Relaxed structures from a DFT study of OOH adsorbed on Rh(111)

They can include metastable forms and reference structures, such as a clean host or a free molecule. Learned potentials proposed many of the starting structures, and made any amorphous part.

A slab (HO2Rh64), relaxed in rev-vdW-DF2 with the first 32 atoms held:
67
Lattice="10.7803 0 0 -5.3901 9.336 0 0 0 22.5" pbc="T T F"
Rh 0 1.556 6
Rh 2.695 1.556 6
Rh 5.39 1.556 6
Rh 8.085 1.556 6
Rh -1.347 3.89 6
Rh 1.347 3.89 6
Rh 4.043 3.89 6
Rh 6.738 3.89 6
Rh -2.695 6.224 6
Rh 0 6.224 6
Rh 2.695 6.224 6
Rh 5.39 6.224 6
Rh -4.043 8.558 6
Rh -1.348 8.558 6
Rh 1.348 8.558 6
Rh 4.043 8.558 6
Rh 1.347 0.778 8.2
Rh 4.043 0.778 8.2
Rh 6.738 0.778 8.2
Rh 9.433 0.778 8.2
Rh 0 3.112 8.2
Rh 2.695 3.112 8.2
Rh 5.39 3.112 8.2
Rh 8.085 3.112 8.2
Rh -1.347 5.446 8.2
Rh 1.347 5.446 8.2
Rh 4.043 5.446 8.2
Rh 6.738 5.446 8.2
Rh -2.695 7.78 8.2
Rh 0 7.78 8.2
Rh 2.695 7.78 8.2
Rh 5.39 7.78 8.2
Rh 2.694 0 10.358
Rh 5.383 0 10.359
Rh 10.773 0.001 10.362
Rh 1.356 2.341 10.357
Rh 4.057 2.337 10.415
Rh 6.724 2.333 10.372
Rh 9.427 2.338 10.351
Rh 0.006 4.676 10.356
Rh 2.699 4.675 10.363
Rh 5.386 4.669 10.361
Rh 8.078 4.672 10.36
Rh -1.349 7.008 10.363
Rh 1.356 7.019 10.408
Rh 4.037 7.005 10.362
Rh 6.719 6.997 10.382
Rh 2.685 9.333 10.368
Rh 0.012 1.562 12.524
Rh 2.676 1.573 12.524
Rh 8.133 1.588 12.499
Rh -1.342 3.905 12.523
Rh 1.302 3.875 12.526
Rh 6.789 3.881 12.531
Rh -2.715 6.22 12.528
Rh 0 6.216 12.524
Rh -1.403 8.537 12.519
Rh -4.064 8.553 12.525
Rh 4.049 8.614 12.531
Rh 5.372 1.555 12.595
Rh 4.055 3.87 12.621
Rh 5.405 6.233 12.618
Rh 2.663 6.256 12.628
Rh 1.329 8.557 12.597
O 4.019 5.456 13.831
O 6.059 0.405 14.211
H 6.791 0.828 14.705

A slab (HO2Rh64), relaxed in rev-vdW-DF2 with the first 32 atoms held:
67
Lattice="10.7803 0 0 -5.3901 9.336 0 0 0 22.5" pbc="T T F"
Rh 0 1.556 6
Rh 2.695 1.556 6
Rh 5.39 1.556 6
Rh 8.085 1.556 6
Rh -1.347 3.89 6
Rh 1.347 3.89 6
Rh 4.043 3.89 6
Rh 6.738 3.89 6
Rh -2.695 6.224 6
Rh 0 6.224 6
Rh 2.695 6.224 6
Rh 5.39 6.224 6
Rh -4.043 8.558 6
Rh -1.348 8.558 6
Rh 1.348 8.558 6
Rh 4.043 8.558 6
Rh 1.347 0.778 8.2
Rh 4.043 0.778 8.2
Rh 6.738 0.778 8.2
Rh 9.433 0.778 8.2
Rh 0 3.112 8.2
Rh 2.695 3.112 8.2
Rh 5.39 3.112 8.2
Rh 8.085 3.112 8.2
Rh -1.347 5.446 8.2
Rh 1.347 5.446 8.2
Rh 4.043 5.446 8.2
Rh 6.738 5.446 8.2
Rh -2.695 7.78 8.2
Rh 0 7.78 8.2
Rh 2.695 7.78 8.2
Rh 5.39 7.78 8.2
Rh 2.69 0.001 10.357
Rh 8.08 0.005 10.363
Rh 1.343 2.337 10.362
Rh 4.036 2.335 10.365
Rh 6.733 2.336 10.36
Rh 9.426 2.335 10.363
Rh -2.7 4.694 10.396
Rh -0.007 4.672 10.365
Rh 2.69 4.671 10.363
Rh 5.386 4.672 10.364
Rh -1.353 7.005 10.356
Rh 1.341 7.005 10.365
Rh 4.038 7.004 10.361
Rh 6.733 7.005 10.358
Rh -5.376 9.328 10.395
Rh -0.025 9.327 10.398
Rh -0.013 1.566 12.531
Rh 2.684 1.602 12.527
Rh 5.385 1.561 12.529
Rh 8.076 1.561 12.53
Rh -1.353 3.888 12.532
Rh 1.339 3.892 12.53
Rh 4.042 3.891 12.531
Rh 6.73 3.892 12.529
Rh 0.032 6.205 12.528
Rh 2.689 6.231 12.53
Rh 5.344 6.209 12.525
Rh 1.344 8.562 12.532
Rh 4.03 8.563 12.531
Rh -2.698 6.185 12.591
Rh -4.091 8.588 12.591
Rh -1.321 8.579 12.586
O -2.707 7.794 13.879
O -2.537 7.907 15.567
H -3.407 7.512 15.787

A slab (HO2Rh64), relaxed in rev-vdW-DF2 with the first 32 atoms held:
67
Lattice="10.7803 0 0 -5.3901 9.336 0 0 0 22.5" pbc="T T F"
Rh 0 1.556 6
Rh 2.695 1.556 6
Rh 5.39 1.556 6
Rh 8.085 1.556 6
Rh -1.347 3.89 6
Rh 1.347 3.89 6
Rh 4.043 3.89 6
Rh 6.738 3.89 6
Rh -2.695 6.224 6
Rh 0 6.224 6
Rh 2.695 6.224 6
Rh 5.39 6.224 6
Rh -4.043 8.558 6
Rh -1.348 8.558 6
Rh 1.348 8.558 6
Rh 4.043 8.558 6
Rh 1.347 0.778 8.2
Rh 4.043 0.778 8.2
Rh 6.738 0.778 8.2
Rh 9.433 0.778 8.2
Rh 0 3.112 8.2
Rh 2.695 3.112 8.2
Rh 5.39 3.112 8.2
Rh 8.085 3.112 8.2
Rh -1.347 5.446 8.2
Rh 1.347 5.446 8.2
Rh 4.043 5.446 8.2
Rh 6.738 5.446 8.2
Rh -2.695 7.78 8.2
Rh 0 7.78 8.2
Rh 2.695 7.78 8.2
Rh 5.39 7.78 8.2
Rh 5.383 0.002 10.338
Rh 2.7 0.002 10.37
Rh 8.068 0.004 10.371
Rh 10.769 0.005 10.363
Rh 1.347 2.332 10.351
Rh 4.046 2.327 10.373
Rh 6.731 2.327 10.379
Rh -1.355 2.359 10.392
Rh -0.007 4.672 10.35
Rh 2.692 4.674 10.364
Rh 5.385 4.67 10.361
Rh 8.079 4.671 10.367
Rh -4.039 7.001 10.361
Rh -1.342 7.009 10.38
Rh 1.32 7.003 10.41
Rh 4.029 7.009 10.355
Rh -0.002 1.543 12.527
Rh 2.647 1.574 12.522
Rh 8.117 1.587 12.525
Rh 1.393 3.868 12.509
Rh 4.049 3.894 12.53
Rh 6.706 3.891 12.53
Rh 2.706 6.228 12.535
Rh 5.37 6.233 12.525
Rh -2.758 6.263 12.518
Rh -4.056 8.565 12.528
Rh 4.032 8.56 12.53
Rh 5.385 1.593 12.616
Rh -1.338 3.887 12.585
Rh 0.009 6.166 12.574
Rh 1.378 8.536 12.61
Rh -1.395 8.557 12.607
O 0 9.33 13.791
O -0.899 5.165 14.192
H -0.221 4.764 14.773

A slab (HO2Rh64), relaxed in rev-vdW-DF2 with the first 32 atoms held:
67
Lattice="10.7803 0 0 -5.3901 9.336 0 0 0 22.5" pbc="T T F"
Rh 0 1.556 6
Rh 2.695 1.556 6
Rh 5.39 1.556 6
Rh 8.085 1.556 6
Rh -1.347 3.89 6
Rh 1.347 3.89 6
Rh 4.043 3.89 6
Rh 6.738 3.89 6
Rh -2.695 6.224 6
Rh 0 6.224 6
Rh 2.695 6.224 6
Rh 5.39 6.224 6
Rh -4.043 8.558 6
Rh -1.348 8.558 6
Rh 1.348 8.558 6
Rh 4.043 8.558 6
Rh 1.347 0.778 8.2
Rh 4.043 0.778 8.2
Rh 6.738 0.778 8.2
Rh 9.433 0.778 8.2
Rh 0 3.112 8.2
Rh 2.695 3.112 8.2
Rh 5.39 3.112 8.2
Rh 8.085 3.112 8.2
Rh -1.347 5.446 8.2
Rh 1.347 5.446 8.2
Rh 4.043 5.446 8.2
Rh 6.738 5.446 8.2
Rh -2.695 7.78 8.2
Rh 0 7.78 8.2
Rh 2.695 7.78 8.2
Rh 5.39 7.78 8.2
Rh 5.384 0.001 10.337
Rh 1.347 2.333 10.348
Rh -0.003 0.007 10.377
Rh 2.701 0.007 10.378
Rh -1.333 2.322 10.388
Rh 4.028 2.313 10.408
Rh 6.733 2.32 10.383
Rh -0.003 4.673 10.353
Rh 2.693 4.668 10.366
Rh 5.385 4.659 10.357
Rh 8.078 4.664 10.358
Rh -1.344 7.012 10.376
Rh 1.342 7.015 10.371
Rh 4.038 7.006 10.357
Rh 6.735 7.004 10.352
Rh 2.684 9.335 10.372
Rh 8.12 1.573 12.528
Rh -1.37 3.908 12.522
Rh 1.339 3.948 12.511
Rh 4.052 3.904 12.529
Rh 6.724 3.891 12.531
Rh -2.704 6.222 12.527
Rh -0.01 6.195 12.521
Rh 2.695 6.237 12.533
Rh 5.381 6.219 12.524
Rh -4.044 8.496 12.503
Rh 4.027 8.546 12.536
Rh -0.011 1.575 12.597
Rh 2.639 1.606 12.582
Rh 5.377 1.595 12.611
Rh -1.385 8.535 12.614
Rh 1.377 8.542 12.616
O 5.384 0.001 13.796
O 1.316 1.594 14.216
H 1.336 0.742 14.698
